Relaxed structures from a DFT study of interstitial H in amorphous InGaZnO4

They can include metastable forms and reference structures, such as a clean host or a free molecule. Learned potentials proposed many of the starting structures, and made any amorphous part.

A periodic cell (24 Ga, 1 H, 24 In, 96 O and 24 Zn atoms, charge +1), relaxed in r2SCAN:
169
Lattice="12.8387 0 0 0 12.8387 0 0 0 12.8387" pbc="T T T"
In 12.466 12.755 0.008
O 2.445 6.159 0.181
O 12.769 9.44 0.224
Zn 3.468 10.588 0.313
O 9.804 6.584 0.396
In 6.657 12.393 0.376
Zn 11.338 2.812 0.534
O 6.689 3.84 0.496
O 10.007 9.734 0.479
O 7.224 10.084 0.518
In 8.517 8.281 0.642
In 1.632 2.427 0.839
In 0.863 7.69 0.755
Ga 5.183 2.853 0.868
Zn 9.411 11.571 0.864
O 2.814 8.641 0.964
O 4.983 6.308 1.14
O 5.527 1.117 1.193
O 4.933 11.293 1.45
O 1.93 11.609 1.437
H 2.089 12.57 1.382
O 12.57 1.571 1.509
Zn 8.398 3.503 1.469
O 11.285 11.951 1.526
Ga 3.436 5.343 1.653
Zn 11.63 10.014 1.691
Zn 10.772 5.862 1.868
O 10.447 3.966 2.063
O 1.935 4.151 2.086
O 8.025 12.286 2.06
Zn 4.271 0.096 2.311
O 2.705 1.328 2.259
O 12.64 6.596 2.276
O 4.59 3.781 2.453
In 6.341 10.089 2.471
O 7.656 8.297 2.574
Zn 6.106 6.832 2.737
Ga 3.232 8.345 2.753
O 7.578 5.328 2.88
Zn 11.976 0.344 2.979
O 7.681 2.401 2.98
O 2.796 6.53 3.063
O 4.972 8.572 3.22
Ga 8.437 0.751 3.288
Ga 1.986 11.387 3.345
O 10.067 6.786 3.522
O 11.165 9.421 3.486
O 1.962 9.505 3.455
O 10.319 1.349 3.628
In 3.007 2.83 3.611
In 0.842 5.283 3.59
Ga 10.676 3.184 3.718
In 6.294 3.858 3.696
Zn 11.821 7.662 3.74
Zn 9.149 8.627 3.731
O 3.6 12.045 3.93
O 0.557 12.328 4.005
Ga 8.776 5.705 4.222
O 12.338 3.768 4.305
O 5.328 5.847 4.373
O 6.394 10.57 4.471
O 9.394 4.033 4.8
O 2.372 4.44 4.79
O 4.432 2.087 4.932
O 8.394 12.711 4.897
Ga 3.544 5.899 4.965
O 0.195 6.986 5.061
Zn 1.435 8.651 5.109
Zn 5.164 9.176 5.122
Zn 4.282 0.138 5.42
O 9.128 9.484 5.392
O 3.088 7.616 5.517
In 11.104 10.043 5.6
Zn 9.975 0.692 5.738
Ga 7.226 11.567 5.725
O 6.693 3.883 5.772
O 8.235 6.435 5.818
O 11.155 12.066 5.821
O 0.587 10.127 6.029
In 0.353 12.298 6.128
Ga 8.435 3.357 6.248
In 12.576 3.282 6.347
In 6.194 6.101 6.405
O 5.935 12.799 6.436
O 10.731 2.4 6.482
O 6.143 8.188 6.525
O 0.683 1.484 6.615
O 4.166 9.998 6.577
In 4.75 3.19 6.65
O 4.167 5.212 6.713
Zn 8.052 8.654 6.713
Ga 12.62 6.763 6.871
O 2.731 12.691 6.87
O 8.423 1.63 6.988
O 0.651 4.97 7.068
O 11.575 8.67 7.186
O 7.505 10.647 7.385
Zn 9.285 6.066 7.454
In 3.251 8.217 7.486
Ga 6.832 0.98 7.687
O 1.105 7.75 7.746
Ga 3.342 11.191 7.688
Ga 2.037 1.3 7.838
O 3.008 2.821 7.772
O 11.193 5.983 7.781
O 8.724 4.245 7.855
Ga 0.347 9.676 7.949
Zn 5.822 9.787 8.039
O 5.959 2.517 8.181
O 12.655 11.489 8.177
In 2.31 4.711 8.295
O 8.843 7.759 8.317
In 10.021 2.295 8.448
O 2.219 9.94 8.492
O 6.246 5.92 8.58
O 3.05 6.513 8.907
Zn 10.604 8.614 8.888
O 11.992 3.175 9.014
O 4.712 8.502 9.037
O 4.57 11.278 9.036
Ga 11.801 5.01 9.217
O 7.168 0.148 9.286
In 7.011 3.99 9.333
O 10.208 0.374 9.353
In 8.238 11.24 9.377
O 1.387 0.801 9.485
Ga 4.82 6.686 9.462
Ga 11.447 11.848 9.48
O 10.145 10.472 9.584
O 0.6 5.762 9.729
Ga 1.169 7.551 9.677
O 12.714 8.95 9.756
O 8.713 2.727 10.052
O 7.241 9.538 10.129
Zn 5.405 12.705 10.084
In 8.044 7.495 10.219
Zn 3.63 9.861 10.218
O 2.224 3.679 10.32
O 3.986 1.102 10.611
In 0.271 2.246 10.609
O 5.408 3.907 10.697
O 10.716 5.181 10.678
O 7.809 5.411 10.813
O 10.118 8.049 10.823
Ga 2.468 0.083 10.878
Ga 3.889 2.954 10.912
O 2.141 8.235 11.098
O 4.611 6.484 11.244
O 12.117 11.398 11.213
In 9.415 1.199 11.302
Zn 0.821 9.976 11.319
Zn 9.204 4.189 11.38
O 2.488 11.15 11.357
Zn 10.857 9.805 11.549
O 5.832 11.572 11.544
O 11.485 1.377 11.663
In 1.271 5.125 11.665
Ga 10.905 6.666 11.755
Ga 6.304 9.728 11.752
O 4.524 9.253 11.94
O 7.071 7.67 12.1
O 8.579 12.396 12.108
O 1.404 0.9 12.154
O 12.653 6.586 12.201
In 6.17 5.551 12.257
Ga 3.599 7.632 12.292
O 0.23 3.5 12.375
O 9.444 2.853 12.751
O 3.593 3.168 12.766

A periodic cell (24 Ga, 1 H, 24 In, 96 O and 24 Zn atoms, charge +1), relaxed in HSE06:
169
Lattice="12.8387 0 0 0 12.8387 0 0 0 12.8387" pbc="T T T"
In 12.451 12.774 0.012
O 2.453 6.156 0.158
O 12.79 9.43 0.259
Zn 3.457 10.58 0.313
O 9.841 6.646 0.407
In 6.671 12.4 0.385
Zn 11.349 2.827 0.536
O 6.684 3.848 0.494
O 9.993 9.772 0.5
O 7.213 10.084 0.522
In 8.518 8.308 0.65
In 1.641 2.421 0.836
In 0.868 7.678 0.756
Ga 5.192 2.847 0.87
Zn 9.423 11.617 0.915
O 2.816 8.621 0.951
O 4.992 6.282 1.138
O 5.54 1.115 1.188
Zn 8.4 3.468 1.438
O 4.94 11.291 1.432
H 2.088 12.568 1.397
O 12.581 1.584 1.512
O 1.952 11.609 1.458
O 11.313 11.96 1.539
Ga 3.44 5.35 1.641
Zn 11.632 10.018 1.701
Zn 10.753 5.868 1.877
O 10.451 3.969 2.068
O 1.957 4.15 2.062
O 8.005 12.276 2.101
Zn 4.272 0.089 2.299
O 2.71 1.339 2.256
O 12.648 6.59 2.276
O 4.612 3.766 2.46
In 6.335 10.095 2.466
O 7.662 8.318 2.57
Zn 6.106 6.84 2.734
Ga 3.232 8.34 2.74
O 7.586 5.353 2.902
Zn 12 0.356 2.986
O 7.69 2.404 2.974
O 2.798 6.53 3.047
O 4.968 8.577 3.204
Ga 8.43 0.752 3.307
Ga 2.001 11.385 3.358
O 10.068 6.779 3.542
O 11.181 9.405 3.507
O 1.982 9.502 3.46
O 10.318 1.355 3.635
In 3.033 2.83 3.598
In 0.852 5.265 3.551
Ga 10.669 3.187 3.718
In 6.317 3.88 3.674
Zn 9.161 8.628 3.727
Zn 11.823 7.638 3.757
O 3.612 12.045 3.928
O 0.579 12.335 4.019
Ga 8.782 5.702 4.244
O 12.338 3.77 4.295
O 5.323 5.851 4.368
O 6.386 10.566 4.46
O 2.369 4.436 4.748
O 9.396 4.029 4.811
O 8.393 12.713 4.914
O 4.389 2.074 4.959
Ga 3.542 5.887 4.959
O 0.207 6.954 5.063
Zn 1.431 8.658 5.112
Zn 5.161 9.17 5.112
Zn 4.268 0.133 5.435
O 9.112 9.48 5.388
O 3.059 7.586 5.534
In 11.071 10.061 5.607
Zn 9.984 0.699 5.741
O 6.686 3.873 5.741
Ga 7.217 11.558 5.711
O 8.232 6.415 5.839
O 11.165 12.072 5.809
O 0.597 10.135 6.035
In 0.35 12.285 6.133
In 12.606 3.235 6.303
Ga 8.415 3.372 6.251
In 6.182 6.088 6.392
O 5.95 12.801 6.425
O 10.768 2.394 6.498
O 6.142 8.166 6.498
O 0.71 1.461 6.614
In 4.753 3.18 6.645
O 4.141 9.966 6.575
O 4.169 5.182 6.683
Zn 8.053 8.62 6.705
Ga 12.724 6.619 6.854
O 2.74 12.671 6.898
O 8.44 1.646 6.979
O 0.7 4.88 7.074
O 11.527 8.809 7.233
O 7.47 10.614 7.365
Zn 9.312 6.068 7.466
In 3.209 8.188 7.493
Ga 6.853 0.981 7.666
O 11.238 5.974 7.748
Ga 3.319 11.153 7.691
Ga 2.05 1.283 7.85
O 3.033 2.795 7.792
O 1.062 7.725 7.753
O 8.732 4.247 7.851
Ga 0.303 9.689 7.946
Zn 5.773 9.744 7.975
O 5.988 2.523 8.149
O 12.654 11.516 8.194
In 2.336 4.667 8.329
O 8.835 7.745 8.342
In 10.028 2.328 8.442
O 6.214 5.876 8.546
O 2.191 9.905 8.477
O 3.057 6.476 8.879
Zn 10.566 8.671 8.9
O 4.69 8.474 9.009
O 4.545 11.248 9.036
O 11.971 3.197 9.07
Ga 11.798 5.027 9.228
O 7.162 0.121 9.253
In 6.999 3.988 9.329
In 8.16 11.188 9.333
O 10.262 0.45 9.372
Ga 4.817 6.667 9.442
O 1.385 0.824 9.502
Ga 11.432 11.878 9.481
O 10.09 10.539 9.601
O 0.6 5.764 9.731
Ga 1.123 7.564 9.683
O 12.706 8.969 9.772
O 8.708 2.74 10.039
Zn 5.391 12.679 10.071
O 7.239 9.506 10.153
Zn 3.6 9.836 10.21
O 2.238 3.683 10.33
In 8.062 7.497 10.253
O 3.977 1.086 10.614
In 0.256 2.245 10.619
O 5.406 3.892 10.691
O 10.69 5.264 10.654
O 7.784 5.422 10.793
O 10.111 8.096 10.84
Ga 2.453 0.082 10.888
Ga 3.894 2.937 10.92
O 2.154 8.229 11.064
O 4.637 6.498 11.231
O 12.083 11.417 11.226
In 9.428 1.231 11.291
Zn 9.21 4.218 11.34
Zn 0.786 9.985 11.337
O 2.467 11.15 11.356
O 5.899 11.584 11.53
Zn 10.778 9.877 11.551
O 11.488 1.396 11.691
In 1.277 5.125 11.657
Ga 10.921 6.72 11.76
Ga 6.296 9.739 11.761
O 4.521 9.258 11.929
O 7.096 7.65 12.127
O 1.393 0.892 12.166
O 12.671 6.597 12.184
O 8.597 12.501 12.204
In 6.171 5.552 12.254
Ga 3.592 7.633 12.259
O 0.254 3.503 12.367
O 9.465 2.9 12.721
O 3.604 3.144 12.768

A periodic cell (24 Ga, 24 In, 96 O and 24 Zn atoms), relaxed in r2SCAN:
168
Lattice="12.8387 0 0 0 12.8387 0 0 0 12.8387" pbc="T T T"
O 2.429 6.16 0.144
O 12.649 9.377 0.194
In 12.816 12.6 0.245
O 9.782 6.583 0.392
Zn 3.203 10.619 0.36
In 6.63 12.326 0.358
O 6.699 3.818 0.481
O 9.957 9.763 0.547
O 7.156 10.075 0.523
Zn 11.385 2.736 0.617
In 0.815 7.667 0.747
In 8.504 8.282 0.659
In 1.653 2.43 0.855
Ga 5.198 2.831 0.878
O 2.756 8.621 0.95
Zn 9.497 11.644 0.878
O 5.472 1.063 1.07
O 4.974 6.285 1.128
O 4.854 11.265 1.318
O 1.705 11.591 1.306
Zn 8.395 3.535 1.491
O 12.64 1.584 1.622
Ga 3.417 5.338 1.623
O 11.318 11.942 1.585
Zn 11.611 10 1.753
Zn 10.76 5.866 1.863
O 8.069 12.39 1.954
Zn 4.106 0.057 2.138
O 10.444 3.973 2.085
O 1.929 4.174 2.067
O 2.72 1.39 2.284
O 12.603 6.612 2.287
O 4.604 3.773 2.444
In 6.197 10.03 2.433
O 7.586 8.274 2.564
Zn 6.064 6.799 2.744
Ga 3.15 8.338 2.759
O 7.554 5.301 2.883
Zn 11.944 0.364 3.042
O 7.641 2.397 2.965
O 2.769 6.513 3.039
O 4.896 8.537 3.23
Ga 1.883 11.435 3.159
Ga 8.416 0.764 3.285
O 1.88 9.506 3.417
O 10.025 6.793 3.506
O 11.115 9.408 3.533
In 3.026 2.844 3.627
In 0.843 5.295 3.568
O 10.286 1.372 3.65
Ga 10.675 3.198 3.737
In 6.273 3.829 3.725
Zn 9.085 8.617 3.729
Zn 11.782 7.657 3.79
O 3.527 12.016 3.812
O 0.526 12.33 4.014
Ga 8.75 5.701 4.22
O 12.332 3.791 4.32
O 5.304 5.809 4.379
O 6.293 10.619 4.395
O 9.381 4.038 4.801
O 2.351 4.422 4.788
O 4.477 2.074 4.904
O 8.356 12.684 4.868
Ga 3.532 5.856 4.989
O 0.176 6.942 5.056
Zn 1.443 8.723 5.125
Zn 5.143 9.216 5.149
Zn 4.258 0.077 5.302
O 9.014 9.5 5.367
O 2.967 7.513 5.539
In 10.982 10.084 5.64
Ga 7.183 11.52 5.701
Zn 9.922 0.695 5.758
O 6.711 3.874 5.793
O 8.225 6.423 5.821
O 11.136 12.107 5.802
O 0.512 10.115 6.051
In 0.345 12.266 6.123
In 12.582 3.25 6.337
Ga 8.459 3.367 6.271
In 6.189 6.081 6.414
O 3.849 9.97 6.359
O 5.9 12.809 6.384
O 10.715 2.436 6.497
O 6.047 8.146 6.498
O 0.668 1.46 6.613
In 4.791 3.111 6.656
O 4.181 5.134 6.729
Ga 12.768 6.564 6.843
Zn 7.949 8.712 6.755
O 2.711 12.672 6.845
O 8.44 1.618 6.983
O 0.759 4.869 7.079
O 11.409 8.892 7.312
O 7.41 10.613 7.32
Zn 9.335 6.102 7.425
In 3.228 8.233 7.457
Ga 3.316 11.146 7.628
Ga 6.854 0.916 7.653
O 11.25 5.905 7.686
O 1.019 7.757 7.738
Ga 2.029 1.27 7.825
O 3.053 2.755 7.777
O 8.738 4.264 7.874
Ga 0.246 9.688 7.961
O 6.011 2.478 8.186
O 12.618 11.515 8.223
In 2.42 4.665 8.312
O 8.809 7.751 8.316
Zn 5.973 9.871 8.354
In 10.023 2.32 8.47
O 2.179 9.929 8.505
O 6.254 5.935 8.604
O 3.05 6.535 8.863
O 4.692 8.543 9.01
Zn 10.443 8.796 8.956
O 4.547 11.276 8.988
O 11.977 3.178 9.091
Ga 11.789 5.015 9.22
O 7.163 0.132 9.263
In 7.026 3.972 9.339
Ga 4.812 6.726 9.438
O 10.393 0.518 9.482
O 1.378 0.818 9.482
Ga 11.478 11.873 9.592
O 0.583 5.77 9.717
Ga 1.101 7.566 9.66
O 12.672 8.962 9.791
O 10.08 10.595 9.825
Zn 5.381 12.72 10.025
O 8.727 2.728 10.094
O 7.188 9.457 10.104
In 8.15 11.375 10.108
In 8.03 7.432 10.213
Zn 3.545 9.859 10.183
O 2.285 3.72 10.306
O 4.013 1.098 10.617
O 10.633 5.262 10.61
In 0.185 2.156 10.677
O 5.411 3.917 10.686
Ga 2.468 0.109 10.854
Ga 3.9 2.956 10.928
O 7.781 5.399 10.851
O 10.053 8.097 10.872
O 2.102 8.239 11.072
O 4.608 6.531 11.225
Zn 0.805 9.979 11.291
O 2.471 11.176 11.313
O 12.216 11.43 11.299
In 9.563 1.257 11.381
Zn 9.205 4.207 11.405
O 6.152 11.517 11.354
In 1.264 5.103 11.636
Ga 10.878 6.699 11.742
Zn 10.934 9.812 11.664
Ga 6.247 9.572 11.779
O 11.57 1.267 11.918
O 4.449 9.295 11.92
O 8.652 12.378 12.026
O 1.471 0.985 12.122
O 7.042 7.684 12.11
In 6.114 5.514 12.247
O 12.618 6.545 12.197
Ga 3.544 7.651 12.26
O 0.231 3.496 12.374
O 9.484 2.89 12.781
O 3.619 3.206 12.772

A periodic cell (24 Ga, 1 H, 24 In, 96 O and 24 Zn atoms, charge -1), relaxed in r2SCAN:
169
Lattice="12.8387 0 0 0 12.8387 0 0 0 12.8387" pbc="T T T"
O 2.425 6.055 0.146
O 12.618 9.348 0.132
In 12.686 12.579 0.138
In 6.568 12.209 0.338
O 6.674 3.769 0.453
O 9.81 6.561 0.475
O 7.113 9.993 0.543
Zn 3.099 10.521 0.495
Zn 11.366 2.779 0.618
O 9.931 9.714 0.565
In 1.647 2.34 0.733
In 0.817 7.639 0.66
In 8.492 8.209 0.706
Ga 5.227 2.747 0.878
Zn 9.414 11.57 0.872
O 2.748 8.538 1
O 5.474 0.977 1.146
O 4.957 6.189 1.092
O 1.508 11.632 1.266
O 4.806 11.161 1.385
O 12.659 1.523 1.533
Zn 8.393 3.623 1.49
Ga 3.405 5.205 1.591
O 11.233 11.924 1.553
Zn 11.619 9.98 1.725
Zn 10.902 5.986 1.983
O 7.979 12.3 1.954
O 1.895 4.003 2.068
O 10.544 4.012 2.07
O 2.661 1.189 2.304
O 12.752 6.679 2.306
Zn 4.278 12.778 2.279
O 4.571 3.665 2.436
In 6.218 9.924 2.49
O 7.619 8.217 2.625
Zn 6.056 6.747 2.701
O 7.572 5.234 2.788
Ga 3.093 8.145 2.84
O 7.561 2.369 2.858
Ga 1.736 12.43 2.89
Zn 11.72 0.405 2.963
O 2.833 6.306 3.059
Ga 8.305 0.745 3.226
O 4.867 8.444 3.192
O 1.705 9.088 3.537
O 11.326 9.333 3.524
O 10.142 1.384 3.572
In 2.971 2.79 3.602
In 0.776 5.184 3.582
O 10.075 6.695 3.58
Ga 10.643 3.19 3.718
In 6.275 3.806 3.69
Zn 9.331 8.448 3.716
Zn 12.835 8.143 3.818
O 3.252 11.868 3.854
O 0.402 12.778 4.039
Ga 8.726 5.672 4.17
O 12.332 3.608 4.335
O 5.361 5.715 4.351
O 6.085 10.605 4.435
O 9.306 3.982 4.747
O 4.379 1.924 4.842
O 2.338 4.341 4.806
O 8.218 12.682 4.819
Ga 3.554 5.769 4.942
Zn 2.269 10.271 4.946
O 0.124 6.64 4.999
Zn 5.033 9.044 5.189
O 9.026 9.495 5.242
Zn 4.16 12.818 5.349
O 3.442 7.5 5.504
In 10.997 10.085 5.537
Zn 9.785 0.66 5.728
O 6.666 3.722 5.745
Ga 7.084 11.494 5.684
O 11.037 12.116 5.692
O 8.138 6.339 5.783
O 0.567 10.313 5.981
In 0.199 12.387 6.15
Ga 8.419 3.305 6.236
O 3.665 10.095 6.316
In 12.485 3.207 6.402
In 6.114 6.11 6.409
O 5.832 12.781 6.404
O 10.607 2.392 6.458
In 4.779 2.981 6.589
O 6.135 8.207 6.556
O 2.624 12.633 6.602
O 4.183 5.005 6.698
Zn 8.046 8.744 6.707
O 0.566 1.454 6.842
Ga 12.786 6.469 6.768
O 8.373 1.552 6.995
O 0.726 4.775 7.144
Zn 9.297 6.068 7.346
O 11.398 9.012 7.261
O 7.433 10.619 7.299
In 3.052 8.253 7.357
O 11.213 5.943 7.629
Ga 6.796 0.857 7.684
O 0.943 7.743 7.655
O 3.084 2.636 7.782
O 8.671 4.23 7.834
Ga 3.132 11.297 7.83
Ga 2.061 1.147 7.872
Ga 0.224 9.734 7.888
O 5.96 2.427 8.189
Zn 5.946 9.742 8.229
O 12.524 11.55 8.219
In 2.468 4.57 8.252
O 8.848 7.726 8.283
In 9.907 2.296 8.459
O 2.105 9.865 8.52
O 6.16 5.9 8.569
O 2.941 6.505 8.788
O 4.575 8.496 8.914
Zn 10.488 8.759 8.935
O 4.619 11.14 8.934
O 11.719 3.253 9.059
O 2.326 12.636 9.092
Ga 11.677 5.074 9.193
O 7.115 0.097 9.303
H 0.932 1.679 9.286
In 6.961 3.954 9.295
Ga 4.704 6.708 9.377
O 10.328 0.521 9.513
Ga 1.086 7.53 9.585
Ga 11.361 11.839 9.571
O 0.478 5.77 9.716
O 12.642 8.934 9.737
O 10.001 10.548 9.812
Zn 5.314 12.623 10.012
O 8.623 2.705 10.101
O 7.134 9.353 10.073
In 8.062 11.286 10.075
In 8.056 7.396 10.189
Zn 3.597 9.794 10.199
O 2.433 3.823 10.292
In 12.792 2.136 10.632
O 10.529 5.305 10.597
O 5.443 3.837 10.731
O 4.092 1.031 10.848
O 7.737 5.383 10.793
Ga 3.918 2.902 10.947
O 10.053 8.071 10.886
Ga 2.561 12.787 10.892
O 2.022 8.104 11.11
O 4.574 6.472 11.168
Zn 0.787 9.933 11.228
O 6.097 11.395 11.347
O 12.154 11.39 11.25
In 9.422 1.244 11.399
Zn 9.154 4.19 11.375
O 2.497 11.017 11.449
In 1.252 5.079 11.565
Zn 10.905 9.76 11.667
Ga 10.847 6.666 11.791
Ga 6.236 9.444 11.784
O 1.392 0.904 11.94
O 11.436 1.263 11.945
O 4.446 9.163 11.918
O 8.573 12.325 12.021
O 7.061 7.617 12.119
In 6.085 5.459 12.197
O 0.221 3.444 12.298
O 12.568 6.418 12.258
Ga 3.527 7.555 12.27
O 9.442 2.914 12.787
O 3.603 3.103 12.812

A periodic cell (24 Ga, 1 H, 24 In, 96 O and 24 Zn atoms, charge -1), relaxed in HSE06:
169
Lattice="12.8387 0 0 0 12.8387 0 0 0 12.8387" pbc="T T T"
O 2.433 6.059 0.121
O 12.623 9.329 0.144
In 12.692 12.59 0.143
O 6.671 3.774 0.448
In 6.57 12.21 0.36
O 9.837 6.611 0.486
Zn 3.083 10.525 0.499
Zn 11.374 2.791 0.615
O 9.923 9.738 0.571
O 7.102 10.005 0.558
In 1.652 2.342 0.729
In 0.816 7.625 0.671
In 8.498 8.233 0.71
Ga 5.231 2.746 0.872
Zn 9.423 11.6 0.87
O 2.738 8.527 0.991
O 5.474 0.976 1.137
O 4.968 6.16 1.083
O 1.5 11.649 1.281
O 4.801 11.159 1.389
O 12.669 1.532 1.528
Zn 8.391 3.608 1.476
Ga 3.405 5.211 1.577
O 11.247 11.931 1.55
Zn 11.615 9.986 1.732
O 7.991 12.331 1.945
Zn 10.89 5.984 1.999
O 1.912 4.006 2.054
O 10.541 4.005 2.079
O 2.655 1.204 2.307
O 12.76 6.662 2.307
Zn 4.265 12.781 2.266
O 4.587 3.652 2.434
In 6.197 9.906 2.484
O 7.621 8.22 2.611
Zn 6.059 6.733 2.695
O 7.58 5.229 2.807
Ga 3.093 8.137 2.831
O 7.566 2.37 2.857
Ga 1.728 12.453 2.9
Zn 11.728 0.413 2.957
O 2.839 6.302 3.045
Ga 8.31 0.751 3.233
O 4.864 8.433 3.181
O 1.716 9.073 3.546
O 11.34 9.32 3.535
O 10.146 1.385 3.581
In 2.99 2.802 3.587
In 0.782 5.176 3.574
O 10.067 6.675 3.6
Ga 10.641 3.188 3.723
In 6.283 3.807 3.677
Zn 9.325 8.428 3.721
Zn 0.009 8.125 3.833
O 3.242 11.884 3.851
O 0.399 12.792 4.052
Ga 8.73 5.647 4.193
O 12.334 3.606 4.324
O 5.358 5.703 4.346
O 6.088 10.592 4.416
O 9.313 3.958 4.77
O 2.334 4.34 4.78
O 8.215 12.68 4.815
O 4.351 1.931 4.854
Ga 3.555 5.761 4.934
Zn 2.264 10.279 4.949
O 0.13 6.609 5.005
Zn 5.033 9.033 5.191
O 9.043 9.46 5.255
Zn 4.152 12.83 5.353
O 3.437 7.482 5.51
In 10.989 10.078 5.535
Zn 9.79 0.657 5.729
O 6.653 3.696 5.721
Ga 7.066 11.497 5.666
O 11.03 12.098 5.695
O 8.129 6.292 5.801
O 0.57 10.334 5.992
Ga 8.39 3.309 6.246
In 0.175 12.388 6.16
O 3.661 10.076 6.321
In 12.515 3.177 6.366
In 6.1 6.096 6.397
O 5.844 12.797 6.39
O 10.654 2.367 6.487
O 6.134 8.173 6.535
In 4.779 2.976 6.586
O 2.647 12.621 6.616
O 4.174 4.982 6.672
Zn 8.026 8.741 6.71
O 0.588 1.439 6.845
Ga 12.796 6.436 6.773
O 8.389 1.558 6.991
O 0.718 4.737 7.161
O 11.397 9.04 7.265
O 7.396 10.602 7.262
Zn 9.295 6.067 7.368
In 3.045 8.24 7.352
O 11.22 5.94 7.637
O 0.938 7.727 7.65
Ga 6.812 0.857 7.674
O 3.095 2.629 7.789
O 8.667 4.219 7.837
Ga 3.121 11.281 7.835
Ga 2.084 1.134 7.865
Ga 0.216 9.748 7.89
O 5.981 2.43 8.165
In 2.475 4.557 8.243
Zn 5.931 9.759 8.242
O 12.508 11.557 8.228
O 8.84 7.726 8.307
In 9.917 2.307 8.458
O 6.121 5.85 8.537
O 2.094 9.85 8.508
O 2.95 6.486 8.763
O 4.572 8.483 8.894
Zn 10.473 8.79 8.931
O 4.593 11.133 8.953
O 11.684 3.264 9.136
O 2.297 12.63 9.091
Ga 11.676 5.082 9.205
O 7.104 0.067 9.278
H 0.938 1.703 9.314
In 6.952 3.954 9.292
Ga 4.702 6.698 9.359
O 10.342 0.546 9.527
Ga 1.073 7.539 9.572
Ga 11.353 11.851 9.583
O 0.474 5.782 9.722
O 12.643 8.943 9.734
O 9.983 10.576 9.819
Zn 5.312 12.614 10.021
O 8.618 2.708 10.091
O 7.141 9.375 10.092
In 8.058 11.308 10.127
In 8.082 7.427 10.223
Zn 3.574 9.77 10.199
O 2.458 3.849 10.287
In 12.783 2.137 10.643
O 10.518 5.356 10.594
O 5.451 3.821 10.736
O 4.072 1.031 10.826
O 7.718 5.409 10.778
Ga 3.918 2.9 10.945
O 10.064 8.096 10.9
Ga 2.544 12.787 10.885
O 2.044 8.116 11.068
O 4.595 6.487 11.155
Zn 0.777 9.934 11.234
Zn 9.154 4.21 11.334
O 12.145 11.397 11.263
In 9.436 1.272 11.396
O 6.115 11.413 11.369
O 2.485 11.022 11.454
In 1.258 5.081 11.552
Zn 10.903 9.778 11.679
Ga 10.864 6.693 11.801
Ga 6.235 9.453 11.794
O 4.45 9.161 11.914
O 1.391 0.902 11.951
O 11.439 1.267 11.955
O 8.578 12.367 12.023
O 7.083 7.639 12.129
In 6.079 5.448 12.181
Ga 3.519 7.559 12.242
O 0.244 3.448 12.292
O 12.585 6.425 12.251
O 9.456 2.944 12.762
O 3.608 3.088 12.808
